Relaxed structures from a DFT study of one V atom on free-standing graphene with a divacancy

They can include metastable forms and reference structures, such as a clean host or a free molecule. Learned potentials proposed many of the starting structures, and made any amorphous part.

A slab (C70V, net moment 3 μB), relaxed in r2SCAN+rVV10:
71
Lattice="14.7285 0 0 -7.3642 12.7552 0 0 0 14" pbc="T T F"
C 9.212 0.348 6.597
C 4.285 0.366 6.604
C 6.75 0.355 6.577
C 4.305 1.781 6.608
C 6.762 1.771 6.579
C 9.22 1.761 6.594
C 3.092 2.504 6.636
C 5.537 2.484 6.588
C 7.993 2.472 6.582
C 10.46 2.464 6.609
C -1.828 3.895 6.615
C 0.62 3.931 6.64
C 3.081 3.916 6.619
C 5.533 3.896 6.59
C 7.99 3.89 6.583
C 10.449 3.889 6.592
C -0.613 4.62 6.613
C 1.849 4.627 6.619
C 4.303 4.611 6.598
C 6.763 4.598 6.587
C 9.219 4.596 6.583
C 11.669 4.602 6.591
C -3.07 6.024 6.577
C -0.62 6.038 6.587
C 1.839 6.034 6.598
C 4.295 6.023 6.599
C 6.757 6.015 6.597
C 9.211 6.013 6.583
C -1.849 6.743 6.575
C 0.605 6.741 6.587
C 3.067 6.732 6.599
C 5.522 6.722 6.608
C 7.981 6.717 6.597
C 10.431 6.731 6.578
C 3.058 8.145 6.608
C 5.512 8.128 6.637
C 7.974 8.136 6.621
C -4.307 8.153 6.584
C -1.858 8.16 6.57
C 0.599 8.157 6.581
C 4.281 8.839 6.638
C -3.087 8.867 6.578
C -0.628 8.866 6.573
C 1.828 8.86 6.595
C 9.19 8.861 6.612
C -3.099 10.292 6.591
C -0.632 10.284 6.573
C 1.824 10.272 6.599
C -4.321 10.998 6.636
C -1.859 10.995 6.578
C 0.6 10.984 6.582
C 3.056 10.975 6.628
C -4.327 12.427 6.648
C -1.851 12.408 6.581
C 0.611 12.401 6.582
C 3.076 12.39 6.625
C 11.688 0.33 6.668
C 1.838 0.407 6.72
C -0.569 1.797 6.729
C 1.872 1.8 6.682
C 11.683 1.758 6.654
C 0.621 2.522 6.686
C 12.923 2.467 6.662
C 6.741 8.825 6.655
C 6.741 10.233 6.698
C -5.561 10.288 6.653
C 4.27 10.252 6.66
C 5.49 10.956 6.702
C 7.931 10.958 6.726
C 5.522 12.349 6.736
V -7.364 12.753 7.43
